Relaxed structures from a DFT study of the Σ39 (752)[-111] symmetric tilt grain boundary in diamond-cubic Si

They can include metastable forms and reference structures, such as a clean host or a free molecule. Learned potentials proposed many of the starting structures, and made any amorphous part.

One form of the boundary (Si196), relaxed in r2SCAN:
196
Lattice="9.4297 0 0 0 13.8801 0 0 0 30.3284" pbc="T T T"
Si 0.396 5.592 0.364
Si 2.754 5.604 0.412
Si 5.883 13.631 0.596
Si 3.532 13.608 0.673
Si 9.043 7.735 0.927
Si 6.689 7.766 0.914
Si 0.387 1.88 1.193
Si 2.735 1.858 1.349
Si 3.549 9.866 1.607
Si 5.907 9.903 1.589
Si 6.673 4.001 1.811
Si 9.044 3.988 1.878
Si 0.402 11.996 2.093
Si 2.757 12.001 2.215
Si 5.901 6.138 2.418
Si 9.019 0.231 2.629
Si 3.556 6.144 2.591
Si 6.664 0.29 2.763
Si 0.395 8.271 3.054
Si 2.749 8.291 3.191
Si 5.824 2.421 3.356
Si 3.495 2.385 3.571
Si 9.071 10.418 3.628
Si 6.711 10.477 3.767
Si 0.476 4.56 3.993
Si 2.806 4.563 4.215
Si 3.527 12.539 4.393
Si 5.885 12.625 4.378
Si 9.036 6.657 4.548
Si 6.659 6.685 4.556
Si 0.366 0.754 4.72
Si 2.704 0.738 5.131
Si 5.878 8.804 5.212
Si 9.008 2.88 5.295
Si 6.682 3.081 5.419
Si 3.558 8.857 5.372
Si 0.473 10.965 5.731
Si 2.825 10.992 6.045
Si 5.91 5.159 6.188
Si 9.044 13.044 6.253
Si 3.557 5.107 6.464
Si 6.755 13.232 6.511
Si 0.575 7.234 6.577
Si 2.858 7.314 7.008
Si 9.04 9.285 7.048
Si 6.774 1.646 7.242
Si 6.774 8.586 7.346
Si 9.04 2.345 7.54
Si 2.858 0.374 7.58
Si 0.575 0.294 8.011
Si 6.755 6.292 8.077
Si 3.557 12.048 8.124
Si 9.044 6.104 8.335
Si 5.91 12.099 8.4
Si 2.825 4.052 8.543
Si 0.473 4.025 8.857
Si 3.558 1.917 9.215
Si 6.682 10.021 9.168
Si 9.008 9.82 9.293
Si 5.878 1.864 9.376
Si 2.704 7.678 9.457
Si 0.366 7.694 9.868
Si 6.659 13.625 10.032
Si 9.036 13.597 10.04
Si 3.527 5.599 10.195
Si 5.885 5.685 10.21
Si 2.806 11.503 10.373
Si 0.476 11.5 10.595
Si 6.711 3.537 10.821
Si 9.071 3.478 10.959
Si 3.495 9.325 11.017
Si 5.824 9.361 11.232
Si 2.749 1.351 11.397
Si 0.395 1.331 11.534
Si 6.664 7.23 11.825
Si 9.019 7.171 11.959
Si 3.556 13.084 11.997
Si 5.901 13.079 12.17
Si 2.757 5.06 12.373
Si 0.402 5.056 12.495
Si 9.044 10.928 12.71
Si 6.673 10.941 12.777
Si 3.549 2.926 12.981
Si 5.907 2.963 12.999
Si 2.735 8.798 13.238
Si 0.387 8.82 13.395
Si 6.689 0.826 13.674
Si 9.043 0.795 13.661
Si 3.532 6.667 13.915
Si 5.883 6.69 13.992
Si 0.396 12.532 14.224
Si 2.754 12.544 14.176
Si 6.663 4.545 14.592
Si 9.023 4.529 14.6
Si 3.535 10.405 14.798
Si 5.895 10.415 14.954
Si 0.407 2.411 15.152
Si 2.767 2.395 15.16
Si 9.034 8.288 15.528
Si 6.676 8.276 15.577
Si 3.547 0.25 15.76
Si 5.898 0.273 15.837
Si 0.387 6.145 16.091
Si 2.741 6.114 16.078
Si 9.042 12.001 16.357
Si 6.695 12.022 16.514
Si 3.523 3.977 16.753
Si 5.88 4.014 16.771
Si 0.385 9.892 17.042
Si 2.757 9.879 16.975
Si 9.028 1.884 17.258
Si 6.672 1.88 17.379
Si 3.529 7.742 17.582
Si 5.874 7.736 17.756
Si 0.411 13.649 17.793
Si 2.765 13.59 17.927
Si 9.034 5.609 18.218
Si 6.681 5.589 18.356
Si 3.606 11.459 18.52
Si 5.934 11.495 18.735
Si 0.359 3.462 18.793
Si 2.719 3.403 18.931
Si 8.954 9.32 19.157
Si 6.623 9.317 19.379
Si 3.545 1.255 19.542
Si 5.902 1.341 19.557
Si 0.394 7.223 19.712
Si 2.771 7.195 19.72
Si 9.064 13.127 19.884
Si 6.726 13.142 20.295
Si 3.552 5.076 20.376
Si 5.872 5.023 20.537
Si 0.421 11 20.459
Si 2.747 10.799 20.584
Si 8.957 2.915 20.895
Si 6.605 2.888 21.209
Si 0.385 0.836 21.417
Si 3.52 8.721 21.353
Si 5.872 8.773 21.628
Si 2.675 0.648 21.675
Si 8.855 6.646 21.741
Si 0.389 4.595 22.213
Si 6.572 6.566 22.173
Si 2.656 12.234 22.406
Si 2.656 5.294 22.51
Si 0.389 11.535 22.704
Si 6.572 13.506 22.744
Si 2.675 7.588 23.241
Si 8.855 13.586 23.175
Si 5.872 1.833 23.288
Si 0.385 7.776 23.5
Si 3.52 1.781 23.564
Si 6.605 9.828 23.707
Si 8.957 9.856 24.022
Si 2.747 3.859 24.333
Si 5.872 11.963 24.38
Si 0.421 4.06 24.457
Si 3.552 12.017 24.541
Si 6.726 6.202 24.621
Si 9.064 6.186 25.032
Si 0.394 0.283 25.204
Si 2.771 0.255 25.196
Si 3.545 8.195 25.374
Si 5.902 8.281 25.359
Si 6.623 2.377 25.537
Si 8.954 2.38 25.759
Si 2.719 10.343 25.985
Si 0.359 10.402 26.124
Si 5.934 4.555 26.182
Si 3.606 4.519 26.396
Si 6.681 12.529 26.561
Si 9.034 12.549 26.698
Si 2.765 6.65 26.989
Si 0.411 6.709 27.123
Si 5.874 0.796 27.161
Si 3.529 0.802 27.334
Si 6.672 8.82 27.538
Si 9.028 8.824 27.659
Si 2.757 2.939 27.941
Si 0.385 2.952 27.875
Si 5.88 10.954 28.145
Si 3.523 10.918 28.163
Si 6.695 5.082 28.403
Si 9.042 5.06 28.559
Si 0.387 13.085 28.825
Si 2.741 13.054 28.838
Si 5.898 7.213 29.079
Si 3.547 7.19 29.156
Si 6.676 1.336 29.34
Si 9.034 1.348 29.388
Si 2.767 9.335 29.756
Si 0.407 9.351 29.764
Si 5.895 3.475 29.962
Si 3.535 3.465 30.118
Si 6.663 11.485 30.324
Si 9.023 11.469 30.316

One form of the boundary (Si192), relaxed in r2SCAN:
192
Lattice="9.4297 0 0 0 13.8801 0 0 0 29.6716" pbc="T T T"
Si 0.376 9.198 0.092
Si 2.735 9.273 0.072
Si 5.871 3.418 0.229
Si 3.512 3.439 0.396
Si 6.646 11.405 0.647
Si 9.006 11.323 0.697
Si 0.355 5.565 0.904
Si 2.715 5.569 1.009
Si 5.856 13.557 1.193
Si 3.506 13.576 1.313
Si 6.663 7.705 1.531
Si 9.007 7.645 1.69
Si 0.362 1.829 1.763
Si 2.703 1.836 1.943
Si 3.517 9.811 2.236
Si 5.889 9.83 2.233
Si 6.656 3.949 2.373
Si 9.022 3.965 2.438
Si 0.384 11.834 2.843
Si 2.732 11.946 2.821
Si 5.88 6.069 2.992
Si 8.994 0.125 3.157
Si 3.532 6.127 3.167
Si 6.641 0.221 3.322
Si 2.67 8.239 3.784
Si 5.788 2.352 3.862
Si 0.331 8.141 3.925
Si 3.47 2.404 4.132
Si 6.739 10.44 4.386
Si 9.077 10.305 4.541
Si 0.444 4.556 4.584
Si 2.776 4.589 4.782
Si 5.862 12.574 4.933
Si 3.497 12.51 4.963
Si 6.638 6.622 5.114
Si 0.387 0.654 5.213
Si 8.98 6.521 5.545
Si 2.708 0.73 5.634
Si 9.004 2.773 5.729
Si 5.866 8.747 5.709
Si 6.688 3.022 5.866
Si 3.536 8.902 5.852
Si 2.79 10.985 6.628
Si 5.889 5.053 6.662
Si 0.423 10.828 6.775
Si 9.076 13.012 6.811
Si 3.579 5.193 6.976
Si 6.785 13.25 6.989
Si 6.795 1.647 7.703
Si 3.629 7.503 7.703
Si 2.869 0.405 8.04
Si 9.046 2.382 7.981
Si 5.898 8.236 7.984
Si 9.123 6.249 8.096
Si 0.595 0.372 8.488
Si 6.836 6.158 8.484
Si 3.594 12.096 8.584
Si 5.923 12.088 8.808
Si 2.802 4.11 8.952
Si 9.098 10.006 9.014
Si 0.449 4.217 9.086
Si 6.736 9.954 9.324
Si 3.56 1.986 9.616
Si 0.4 7.851 9.708
Si 5.871 1.875 9.798
Si 2.733 7.749 9.848
Si 6.678 13.632 10.42
Si 9.045 13.658 10.476
Si 5.926 5.648 10.594
Si 3.554 5.653 10.558
Si 2.769 11.533 10.74
Si 0.41 11.478 10.769
Si 6.735 3.535 11.223
Si 9.09 3.622 11.242
Si 3.585 9.393 11.335
Si 5.949 9.41 11.482
Si 2.758 1.412 11.769
Si 0.412 1.46 11.895
Si 9.06 7.305 11.945
Si 6.712 7.27 12.105
Si 3.549 13.133 12.327
Si 5.9 13.101 12.527
Si 2.778 5.123 12.707
Si 0.42 5.223 12.76
Si 9.063 10.957 12.939
Si 6.707 10.967 13.077
Si 3.567 2.996 13.324
Si 5.927 2.99 13.372
Si 2.79 8.853 13.517
Si 0.428 8.839 13.557
Si 6.709 0.857 14.012
Si 9.063 0.909 14.032
Si 3.57 6.731 14.214
Si 5.925 6.739 14.273
Si 0.417 12.592 14.455
Si 2.769 12.603 14.479
Si 6.694 4.607 14.908
Si 9.053 4.682 14.928
Si 3.559 10.462 15.065
Si 5.918 10.441 15.232
Si 2.784 2.475 15.483
Si 0.423 2.557 15.533
Si 9.074 8.315 15.74
Si 6.714 8.312 15.845
Si 3.573 0.323 16.029
Si 5.923 0.305 16.149
Si 2.767 6.176 16.367
Si 0.423 6.235 16.526
Si 9.068 12.051 16.598
Si 6.727 12.044 16.778
Si 3.541 4.05 17.069
Si 5.912 4.069 17.072
Si 2.774 9.931 17.209
Si 0.408 9.915 17.274
Si 6.697 1.934 17.657
Si 9.046 2.046 17.679
Si 3.549 7.811 17.828
Si 5.897 7.753 18.003
Si 0.435 13.756 17.993
Si 2.789 13.659 18.158
Si 6.76 5.641 18.62
Si 3.642 11.528 18.698
Si 9.099 5.739 18.761
Si 5.96 11.476 18.967
Si 2.691 3.441 19.222
Si 0.353 3.575 19.377
Si 8.986 9.324 19.42
Si 6.654 9.291 19.618
Si 3.567 1.306 19.769
Si 5.933 1.37 19.799
Si 2.792 7.258 19.949
Si 9.043 13.226 20.049
Si 0.45 7.359 20.381
Si 3.564 5.133 20.545
Si 6.721 13.15 20.47
Si 0.426 11.107 20.565
Si 5.894 4.978 20.688
Si 2.742 10.858 20.702
Si 6.639 2.895 21.464
Si 3.54 8.827 21.498
Si 0.353 0.868 21.646
Si 9.007 3.053 21.611
Si 2.644 0.63 21.824
Si 5.851 8.688 21.812
Si 5.801 6.377 22.539
Si 2.635 12.233 22.538
Si 3.531 5.644 22.82
Si 0.383 11.498 22.817
Si 0.307 7.631 22.932
Si 6.561 13.475 22.876
Si 2.594 7.722 23.319
Si 8.835 13.508 23.324
Si 5.836 1.784 23.419
Si 3.506 1.792 23.644
Si 6.628 9.77 23.788
Si 0.331 3.874 23.85
Si 8.98 9.664 23.922
Si 2.693 3.926 24.16
Si 9.03 6.029 24.544
Si 5.87 11.894 24.452
Si 3.558 12.005 24.633
Si 6.696 6.131 24.684
Si 0.385 0.222 25.312
Si 2.751 0.248 25.256
Si 3.504 8.232 25.43
Si 5.876 8.227 25.394
Si 6.66 2.347 25.576
Si 9.02 2.403 25.605
Si 0.34 10.258 26.078
Si 2.695 10.345 26.059
Si 5.845 4.487 26.17
Si 3.481 4.47 26.317
Si 6.672 12.468 26.604
Si 9.018 12.42 26.731
Si 0.37 6.575 26.781
Si 2.718 6.61 26.941
Si 5.881 0.747 27.163
Si 3.53 0.779 27.363
Si 6.652 8.757 27.543
Si 9.01 8.657 27.596
Si 0.367 2.924 27.775
Si 2.723 2.914 27.913
Si 3.502 10.89 28.208
Si 5.862 10.885 28.159
Si 6.64 5.027 28.352
Si 9.002 5.041 28.393
Si 2.721 13.024 28.848
Si 0.367 12.971 28.868
Si 5.86 7.15 29.05
Si 3.505 7.141 29.109
Si 6.661 1.277 29.315
Si 9.013 1.288 29.291

One form of the boundary (Si196), relaxed in r2SCAN:
196
Lattice="9.4297 0 0 0 13.8801 0 0 0 30.3476" pbc="T T T"
Si 0.426 5.411 0.345
Si 2.784 5.392 0.429
Si 5.913 13.398 0.465
Si 3.563 13.434 0.617
Si 6.706 7.497 0.947
Si 9.065 7.547 0.933
Si 0.42 1.706 1.146
Si 2.768 1.687 1.314
Si 5.937 9.655 1.518
Si 3.578 9.671 1.595
Si 6.715 3.766 1.864
Si 9.08 3.814 1.852
Si 0.432 11.818 2.036
Si 2.785 11.825 2.158
Si 5.913 5.888 2.517
Si 6.685 0.019 2.602
Si 9.053 0.053 2.573
Si 3.555 5.947 2.634
Si 0.427 8.097 3.063
Si 2.778 8.125 3.202
Si 5.856 2.101 3.336
Si 3.534 2.258 3.535
Si 9.12 10.265 3.606
Si 6.763 10.182 3.668
Si 0.414 4.364 4.002
Si 5.933 12.309 4.17
Si 2.78 4.398 4.283
Si 3.603 12.392 4.312
Si 0.561 0.558 4.618
Si 9.049 6.498 4.582
Si 6.688 6.401 4.686
Si 2.846 0.601 5.067
Si 9.023 2.556 5.21
Si 5.893 8.596 5.192
Si 6.779 1.735 5.445
Si 3.575 8.793 5.367
Si 0.504 10.951 5.696
Si 2.855 10.96 6.02
Si 6.76 13.277 6.119
Si 9.056 13.033 6.195
Si 3.546 5.104 6.532
Si 5.915 5.134 6.574
Si 0.545 7.238 6.585
Si 2.825 7.323 7.019
Si 9.051 9.32 7.019
Si 6.666 3.021 7.345
Si 6.767 8.762 7.334
Si 2.713 0.51 7.533
Si 8.986 2.673 7.501
Si 0.378 0.497 7.929
Si 3.497 12.198 8.06
Si 6.7 6.564 8.23
Si 5.867 12.441 8.214
Si 8.995 6.259 8.406
Si 2.834 4.205 8.635
Si 0.516 4.219 8.884
Si 6.638 10.327 9.044
Si 3.508 2.038 9.194
Si 8.964 9.998 9.23
Si 5.825 2.19 9.358
Si 2.668 7.837 9.451
Si 6.644 0.033 9.89
Si 0.328 7.888 9.873
Si 9.004 13.777 10.001
Si 3.515 5.796 10.25
Si 5.858 5.926 10.331
Si 2.783 11.672 10.322
Si 0.446 11.673 10.537
Si 9.027 3.651 10.95
Si 6.659 3.764 10.896
Si 3.476 9.511 10.995
Si 5.81 9.615 11.145
Si 2.713 1.519 11.379
Si 0.361 1.507 11.505
Si 6.647 7.503 11.866
Si 3.525 13.254 11.948
Si 8.997 7.369 11.966
Si 5.872 13.32 12.053
Si 2.72 5.273 12.405
Si 0.364 5.242 12.484
Si 9.014 11.114 12.662
Si 6.641 11.179 12.709
Si 3.52 3.131 12.944
Si 5.876 3.17 13.043
Si 2.715 9.016 13.24
Si 0.366 9.018 13.389
Si 6.66 1.011 13.63
Si 9.012 0.973 13.629
Si 3.498 6.899 13.942
Si 5.85 6.924 14.018
Si 2.727 12.727 14.124
Si 0.367 12.709 14.184
Si 8.996 4.728 14.596
Si 6.636 4.769 14.607
Si 3.509 10.612 14.829
Si 5.87 10.62 14.908
Si 0.374 2.601 15.111
Si 2.731 2.63 15.103
Si 9.004 8.469 15.519
Si 3.517 0.482 15.638
Si 6.646 8.489 15.603
Si 5.866 0.446 15.791
Si 0.365 6.333 16.106
Si 2.724 6.383 16.121
Si 9.009 12.174 16.32
Si 6.662 12.193 16.488
Si 3.492 4.225 16.692
Si 5.851 4.209 16.769
Si 0.35 10.066 17.026
Si 2.715 10.114 17.038
Si 8.998 2.063 17.209
Si 6.645 2.055 17.332
Si 3.516 7.992 17.691
Si 0.377 13.827 17.746
Si 5.875 7.933 17.808
Si 2.745 13.862 17.776
Si 9.003 5.783 18.237
Si 6.651 5.756 18.376
Si 3.574 11.779 18.51
Si 5.896 11.622 18.709
Si 0.31 3.615 18.78
Si 2.667 3.698 18.842
Si 9.016 9.516 19.176
Si 3.496 1.571 19.344
Si 5.826 1.488 19.486
Si 6.649 9.482 19.457
Si 0.38 7.382 19.756
Si 8.869 13.322 19.792
Si 2.742 7.479 19.86
Si 6.584 13.28 20.241
Si 3.536 5.284 20.366
Si 0.407 11.324 20.384
Si 5.855 5.087 20.541
Si 2.651 12.145 20.619
Si 8.925 2.929 20.869
Si 6.575 2.92 21.193
Si 2.67 0.603 21.293
Si 0.374 0.847 21.369
Si 3.515 8.746 21.748
Si 5.884 8.776 21.706
Si 8.885 6.643 21.758
Si 0.379 4.56 22.193
Si 6.605 6.557 22.193
Si 2.662 5.118 22.507
Si 2.764 10.859 22.519
Si 0.444 11.208 22.674
Si 6.716 13.37 22.707
Si 9.052 13.383 23.102
Si 5.933 1.682 23.234
Si 3.563 1.44 23.388
Si 2.729 7.316 23.404
Si 0.435 7.621 23.58
Si 6.595 9.676 23.809
Si 8.914 9.661 24.058
Si 2.792 3.553 24.218
Si 0.466 3.882 24.404
Si 5.922 11.842 24.367
Si 3.604 11.69 24.532
Si 6.762 6.043 24.625
Si 9.101 5.992 25.047
Si 2.786 13.847 25.064
Si 0.426 0.103 25.175
Si 5.915 8.084 25.424
Si 6.647 2.208 25.496
Si 3.572 7.954 25.505
Si 8.983 2.207 25.711
Si 2.771 10.116 26.07
Si 0.403 10.229 26.123
Si 5.953 4.37 26.169
Si 3.619 4.265 26.319
Si 6.716 12.361 26.553
Si 9.069 12.373 26.679
Si 2.782 6.377 27.04
Si 5.905 0.627 27.121
Si 0.433 6.511 27.14
Si 3.558 0.56 27.227
Si 6.71 8.607 27.579
Si 9.065 8.638 27.658
Si 0.415 2.766 27.836
Si 2.788 2.702 27.883
Si 5.91 10.749 28.117
Si 3.554 10.71 28.217
Si 6.715 4.864 28.414
Si 9.064 4.862 28.563
Si 0.417 12.907 28.803
Si 2.77 12.869 28.804
Si 5.932 6.982 29.116
Si 3.579 6.956 29.192
Si 6.703 1.154 29.298
Si 9.063 1.171 29.358
Si 2.794 9.112 29.78
Si 0.434 9.152 29.77
Si 5.921 3.268 30.003
Si 3.56 3.261 30.082
Si 6.699 11.25 30.277
Si 9.055 11.279 30.285

The cleaved cell (Si196), relaxed in r2SCAN:
196
Lattice="9.4297 0 0 0 13.8801 0 0 0 43.3284" pbc="T T F"
Si 4.176 8.884 6.897
Si 0.617 6.869 7.023
Si 5.941 4.384 7.204
Si 8.641 8.656 7.186
Si 6.575 13.498 7.242
Si 0.357 10.613 7.667
Si 8.714 12.746 7.689
Si 2.839 7.26 7.929
Si 2.781 10.435 7.866
Si 6.642 2.047 8.001
Si 3.893 5.079 7.972
Si 6.33 8.404 8.024
Si 3.04 0.447 8.27
Si 0.733 0.379 8.609
Si 8.858 2.263 8.557
Si 6.58 6.107 8.818
Si 8.955 6.145 8.965
Si 3.553 12.208 9.177
Si 5.917 12.165 9.163
Si 2.747 3.931 9.62
Si 0.396 4.07 9.588
Si 6.735 9.986 9.763
Si 9.088 9.909 9.873
Si 3.555 1.792 10.127
Si 5.909 1.861 10.257
Si 2.664 7.595 10.339
Si 0.321 7.721 10.513
Si 9.056 13.65 10.722
Si 6.696 13.618 10.848
Si 5.88 5.664 11.054
Si 3.519 5.569 11.154
Si 2.796 11.496 11.315
Si 0.449 11.526 11.37
Si 6.682 3.527 11.709
Si 9.035 3.472 11.739
Si 3.521 9.299 11.821
Si 5.886 9.372 11.919
Si 0.413 1.337 12.301
Si 2.776 1.323 12.301
Si 6.665 7.249 12.619
Si 9.016 7.234 12.662
Si 3.56 13.068 12.913
Si 5.914 13.081 12.99
Si 0.399 5.102 13.239
Si 2.754 5.041 13.295
Si 6.672 10.931 13.55
Si 9.037 10.954 13.495
Si 3.542 2.907 13.875
Si 5.897 2.957 13.876
Si 0.41 8.839 14.147
Si 2.77 8.795 14.051
Si 9.049 0.8 14.442
Si 6.696 0.819 14.507
Si 3.539 6.678 14.779
Si 5.891 6.709 14.8
Si 0.4 12.542 15.028
Si 2.759 12.535 15.06
Si 6.666 4.566 15.423
Si 9.023 4.555 15.365
Si 3.542 10.393 15.634
Si 5.901 10.411 15.744
Si 0.404 2.43 15.941
Si 2.761 2.389 16.032
Si 9.053 8.302 16.298
Si 6.692 8.285 16.384
Si 3.551 0.25 16.622
Si 5.906 0.272 16.668
Si 2.747 6.12 16.927
Si 0.393 6.157 16.883
Si 9.045 12.007 17.164
Si 6.698 12.017 17.319
Si 3.528 3.985 17.599
Si 5.887 4.027 17.602
Si 0.393 9.896 17.838
Si 2.765 9.876 17.804
Si 9.029 1.896 18.058
Si 6.677 1.888 18.202
Si 3.541 7.748 18.417
Si 5.889 7.742 18.568
Si 0.413 13.658 18.605
Si 2.767 13.59 18.773
Si 9.042 5.617 19.02
Si 6.69 5.599 19.183
Si 3.608 11.46 19.347
Si 5.94 11.495 19.546
Si 0.364 3.47 19.605
Si 2.723 3.408 19.767
Si 8.965 9.325 19.96
Si 6.635 9.323 20.192
Si 3.55 1.261 20.375
Si 5.908 1.347 20.38
Si 0.404 7.229 20.523
Si 2.783 7.199 20.546
Si 9.07 13.132 20.703
Si 6.732 13.145 21.108
Si 3.557 5.084 21.202
Si 0.422 11.002 21.284
Si 5.88 5.031 21.364
Si 2.75 10.801 21.406
Si 8.965 2.924 21.715
Si 6.612 2.895 22.031
Si 0.388 0.841 22.243
Si 3.533 8.728 22.172
Si 5.887 8.783 22.441
Si 2.679 0.65 22.498
Si 8.866 6.66 22.558
Si 0.387 4.605 23.045
Si 6.585 6.582 22.988
Si 2.66 12.237 23.222
Si 2.655 5.303 23.329
Si 0.395 11.538 23.537
Si 6.579 13.508 23.556
Si 8.86 13.59 24.008
Si 5.879 1.83 24.102
Si 2.685 7.598 24.053
Si 0.396 7.787 24.324
Si 3.526 1.782 24.382
Si 6.622 9.838 24.517
Si 8.97 9.862 24.876
Si 2.748 3.862 25.138
Si 5.882 11.966 25.19
Si 0.422 4.071 25.297
Si 6.738 6.218 25.429
Si 3.559 12.019 25.351
Si 9.075 6.206 25.868
Si 2.773 0.249 26.007
Si 0.395 0.284 26.047
Si 3.559 8.213 26.17
Si 5.918 8.298 26.17
Si 6.63 2.374 26.347
Si 8.956 2.384 26.605
Si 2.727 10.352 26.797
Si 5.939 4.556 26.96
Si 0.37 10.406 26.996
Si 3.609 4.53 27.187
Si 6.691 12.532 27.369
Si 9.044 12.554 27.564
Si 2.781 6.666 27.767
Si 5.882 0.789 27.97
Si 0.425 6.735 27.965
Si 3.538 0.8 28.135
Si 6.69 8.847 28.347
Si 9.036 8.838 28.568
Si 2.748 2.932 28.706
Si 0.378 2.954 28.733
Si 3.527 10.932 28.966
Si 5.888 10.979 28.968
Si 6.704 5.085 29.161
Si 9.042 5.081 29.392
Si 0.401 13.087 29.706
Si 2.753 13.065 29.65
Si 3.58 7.21 29.908
Si 5.946 7.212 29.857
Si 6.674 1.32 30.152
Si 9.032 1.346 30.269
Si 2.754 9.331 30.527
Si 5.898 3.469 30.695
Si 0.402 9.371 30.715
Si 3.534 3.459 30.853
Si 6.694 11.563 31.13
Si 9.036 11.521 31.269
Si 2.751 5.601 31.411
Si 0.405 5.62 31.531
Si 3.518 13.617 31.83
Si 5.887 13.681 31.816
Si 6.762 7.794 32.01
Si 9.13 7.737 32.329
Si 0.365 1.851 32.433
Si 2.729 1.881 32.445
Si 3.597 9.89 32.642
Si 5.939 9.915 32.622
Si 6.712 3.98 32.839
Si 9.066 3.995 33.043
Si 2.621 11.925 33.291
Si 5.884 6.121 33.385
Si 3.543 6.111 33.533
Si 0.263 11.989 33.474
Si 6.624 0.333 34.036
Si 9.023 0.3 34.033
Si 3.114 8.278 34.27
Si 0.649 8.6 34.546
Si 5.901 2.57 34.552
Si 3.556 2.733 34.562
Si 6.658 10.308 34.86
Si 3.711 12.979 35.005
Si 0.697 4.774 35.106
Si 8.921 6.735 35.142
Si 9.048 10.581 35.275
Si 3.005 4.84 35.41
Si 5.389 8.332 35.376
Si 2.406 0.989 35.495
Si 6.663 6.286 35.625
Si 5.885 12.537 35.591
Si 8.782 3.144 35.974
Si 0.197 0.918 36.248
Si 6.635 3.885 36.431
